Relaxed structures from a DFT study of gaseous GeHFCl2; name: dichlorofluorogermane

They can include metastable forms and fragments. An ion may have rearranged or come apart. Learned potentials proposed many of the starting structures.

The neutral form of GeHFCl2 (2 Cl, 1 F, 1 Ge and 1 H atoms, singlet), relaxed in ωB97X-D3(BJ):
5
pbc="F F F"
Ge -0.065 -0.083 -0.089
H -0.328 -1.144 -1.142
F -1.556 0.657 0.356
Cl 0.764 -0.894 1.678
Cl 1.186 1.464 -0.803

The cation of GeHFCl2 (2 Cl, 1 F, 1 Ge and 1 H atoms, charge +1, doublet), relaxed in ωB97X-D3(BJ):
5
pbc="F F F"
Ge -0.323 -0.082 -0.157
H -0.825 -1.013 -1.233
F -1.436 0.914 0.618
Cl 1.085 -0.859 1.302
Cl 1.498 1.04 -0.531

The anion of GeHFCl2 (2 Cl, 1 F, 1 Ge and 1 H atoms, charge -1, doublet), relaxed in ωB97X-D3(BJ):
5
pbc="F F F"
Ge 0.243 0.008 0.047
H -0.274 -1.008 -1.019
F -1.257 0.799 0.57
Cl 0.376 -1.512 1.869
Cl 0.913 1.714 -1.467
